Relaxed structures: Mo0.25W0.75Se2 on Sb2Te3

In the stack, the two sheets are strained by up to about 3% to share a cell.

The stack (Mo4Sb18Se32Te27W12), relaxed in r2SCAN+rVV10:
93
Lattice="13.0082 0 0 -6.5041 11.2654 0 0 0 28.3084" pbc="T T F"
Te 0 0 7.047
Te 4.335 -0.001 7.048
Te -2.166 3.754 7.048
Te 2.167 3.755 7.048
Te 6.503 3.755 7.049
Te -4.336 7.512 7.048
Te 0.001 7.511 7.049
Te 4.335 7.511 7.049
Te 2.169 11.264 7.049
Sb -0.001 2.504 8.719
Sb 4.339 2.505 8.722
Sb 8.671 2.506 8.725
Sb -2.171 6.257 8.722
Sb 2.169 6.257 8.72
Sb 6.506 6.256 8.725
Sb -4.336 10.012 8.719
Sb 0 10.015 8.72
Sb 4.337 10.014 8.719
Te 2.167 1.251 10.698
Te 6.503 1.25 10.689
Te 10.842 1.25 10.693
Te 0.001 5.006 10.694
Te 4.335 5.007 10.689
Te 8.673 5.007 10.681
Te -2.168 8.763 10.694
Te 2.168 8.762 10.697
Te 6.504 8.764 10.693
Sb 6.501 11.263 12.643
Sb -2.169 3.759 12.658
Sb 2.168 3.762 12.651
Sb 6.505 3.756 12.664
Sb -4.334 7.507 12.657
Sb 0.003 7.512 12.661
Sb 4.331 7.51 12.659
Sb -2.162 11.262 12.651
Sb 2.166 11.261 12.659
Te -0.01 2.519 14.325
Te 4.353 2.513 14.334
Te 8.665 2.509 14.347
Te 6.506 6.249 14.347
Te -2.17 6.257 14.345
Te 2.168 6.267 14.344
Te -4.328 9.997 14.324
Te 0.008 10.009 14.343
Te 4.32 10.004 14.336
Se 6.808 2.045 17.944
Se 5.183 4.861 17.944
Se 8.443 4.865 17.938
Se 0.307 7.679 17.948
Se 3.567 7.683 17.947
Se 1.94 10.499 17.947
Se 0.317 2.037 17.985
Se 3.55 2.04 17.979
Se 10.077 2.044 17.958
Se -1.312 4.856 17.951
Se 1.936 4.851 17.959
Se -2.948 7.689 17.952
Se 6.816 7.692 17.959
Se -4.574 10.507 17.986
Se -1.327 10.503 17.959
Se 5.203 10.506 17.972
Mo 6.814 0.17 19.635
W 10.067 0.163 19.643
W 5.192 2.989 19.639
W 8.435 2.989 19.628
Mo -2.941 5.804 19.63
W 0.311 5.796 19.636
Mo 3.562 5.803 19.635
W 6.814 5.796 19.629
W -1.322 8.623 19.637
W 1.941 8.622 19.631
W 5.182 8.623 19.643
Mo 0.31 0.171 19.673
W 3.562 0.163 19.663
W -1.311 2.989 19.65
W 1.931 2.99 19.662
W -4.564 8.623 19.651
Se 6.816 2.049 21.318
Se 10.058 2.049 21.321
Se 0.306 2.054 21.348
Se 3.569 2.051 21.338
Se -1.319 4.87 21.323
Se 1.939 4.874 21.329
Se 5.189 4.867 21.318
Se 8.441 4.864 21.312
Se -2.939 7.676 21.324
Se 0.31 7.68 21.315
Se 3.557 7.68 21.321
Se 6.811 7.673 21.322
Se -4.566 10.491 21.349
Se -1.306 10.493 21.33
Se 1.932 10.495 21.32
Se 5.181 10.492 21.34
